Relaxed surfaces of Pr2ThS5 (Pnma)

Miller indices refer to the conventional cell with roughly a = 12.1 Å, b = 8.3 Å, c = 7.6 Å. A slab's termination, or an adsorbate's site, needn't be the most stable one. Unless it was free, the lattice is the bulk crystal's, which may come from another functional.

A (001) slab (8 Pr, 20 S and 4 Th atoms), relaxed in r2SCAN+rVV10 with the first 12 atoms held:
32
Lattice="8.2716 0 0 0 12.0738 0 0 0 22.425" pbc="T T F"
S 6.204 12.061 9.633
Th 6.204 5.925 9.885
S 0.353 4.847 10.553
S 3.783 4.847 10.553
S 2.068 8.292 10.618
S 6.204 8.654 10.823
S 6.204 2.617 11.602
S 2.068 2.255 11.807
S 0.353 10.884 11.872
S 3.783 10.884 11.872
Th 6.204 11.962 12.54
S 6.204 6.024 12.792
S 2.068 3.404 7.846
S 4.355 7.362 8.053
S 8.053 7.362 8.053
S 6.204 3.615 8.214
Th 2.068 6.033 8.736
S 2.068 11.842 8.704
Pr 0.058 9.902 9.298
Pr 4.078 9.902 9.298
Pr 0.042 2.216 9.411
Pr 4.094 2.216 9.411
Pr 0.042 8.253 13.014
Pr 4.094 8.253 13.014
Pr 0.058 3.866 13.127
Pr 4.078 3.866 13.127
S 2.068 5.806 13.721
Th 2.068 12.069 13.689
S 6.204 9.652 14.211
S 4.355 1.325 14.372
S 8.053 1.325 14.372
S 2.068 9.441 14.579

A (001) slab (8 Pr, 20 S and 4 Th atoms), relaxed in r2SCAN+rVV10 with the first 16 atoms held:
32
Lattice="8.2716 0 0 0 12.0738 0 0 0 22.425" pbc="T T F"
S 2.068 3.404 6.596
S 4.355 7.362 6.803
S 8.053 7.362 6.803
S 6.204 3.615 6.964
Th 2.068 6.033 7.486
S 2.068 11.842 7.454
Pr 0.058 9.902 8.048
Pr 4.078 9.902 8.048
Pr 0.042 2.216 8.161
Pr 4.094 2.216 8.161
S 6.204 12.061 8.383
Th 6.204 5.925 8.635
S 0.353 4.847 9.303
S 3.783 4.847 9.303
S 2.068 8.292 9.368
S 6.204 8.654 9.573
S 6.204 2.593 10.422
S 2.068 2.195 10.543
S 0.296 10.966 10.673
S 3.84 10.966 10.673
Th 6.204 12.07 11.595
S 6.204 5.968 11.788
Pr 0.031 8.283 11.785
Pr 4.105 8.283 11.785
Pr 0.064 3.889 11.901
Pr 4.072 3.889 11.901
Th 2.068 0.001 12.461
S 2.068 5.837 12.455
S 6.204 9.652 13.049
S 4.309 1.39 13.259
S 8.099 1.39 13.259
S 2.068 9.449 13.341

A (001) slab with CO added as an adsorbate (1 C, 1 O, 8 Pr, 20 S and 4 Th atoms), relaxed in r2SCAN+rVV10 with the first 16 atoms held:
34
Lattice="8.2716 0 0 0 12.0738 0 0 0 22.425" pbc="T T F"
S 2.068 3.404 6.596
S 4.355 7.362 6.803
S 8.053 7.362 6.803
S 6.204 3.615 6.964
Th 2.068 6.033 7.486
S 2.068 11.842 7.454
Pr 0.058 9.902 8.048
Pr 4.078 9.902 8.048
Pr 0.042 2.216 8.161
Pr 4.094 2.216 8.161
S 6.204 12.061 8.383
Th 6.204 5.925 8.635
S 0.353 4.847 9.303
S 3.783 4.847 9.303
S 2.068 8.292 9.368
S 6.204 8.654 9.573
S 6.207 2.595 10.419
S 2.069 2.198 10.543
S 0.294 10.972 10.677
S 3.835 10.972 10.67
Th 6.203 12.072 11.591
S 6.197 5.963 11.788
Pr 0.018 8.276 11.814
Pr 4.093 8.284 11.777
Pr 0.067 3.887 11.897
Pr 4.079 3.886 11.899
Th 2.065 0.009 12.459
S 2.084 5.83 12.456
S 6.166 9.675 13.061
S 4.309 1.392 13.259
S 8.098 1.398 13.263
S 2.087 9.462 13.361
C 8.096 7.455 14.385
O 8.024 7.19 15.477

A (001) slab with CO added as an adsorbate (1 C, 1 O, 8 Pr, 20 S and 4 Th atoms), relaxed in r2SCAN+rVV10 with the first 16 atoms held:
34
Lattice="8.2716 0 0 0 12.0738 0 0 0 22.425" pbc="T T F"
S 2.068 3.404 6.596
S 4.355 7.362 6.803
S 8.053 7.362 6.803
S 6.204 3.615 6.964
Th 2.068 6.033 7.486
S 2.068 11.842 7.454
Pr 0.058 9.902 8.048
Pr 4.078 9.902 8.048
Pr 0.042 2.216 8.161
Pr 4.094 2.216 8.161
S 6.204 12.061 8.383
Th 6.204 5.925 8.635
S 0.353 4.847 9.303
S 3.783 4.847 9.303
S 2.068 8.292 9.368
S 6.204 8.654 9.573
S 6.204 2.591 10.422
S 2.068 2.2 10.549
S 0.292 10.957 10.679
S 3.845 10.958 10.679
Th 6.205 12.064 11.59
S 6.204 5.968 11.788
Pr 0.029 8.276 11.781
Pr 4.109 8.276 11.781
Pr 0.064 3.889 11.899
Pr 4.073 3.89 11.898
Th 2.069 0.001 12.483
S 2.068 5.834 12.458
S 6.204 9.648 13.056
S 4.327 1.401 13.267
S 8.084 1.399 13.269
S 2.069 9.423 13.348
C 2.132 12.05 15.269
O 2.182 12.015 16.392
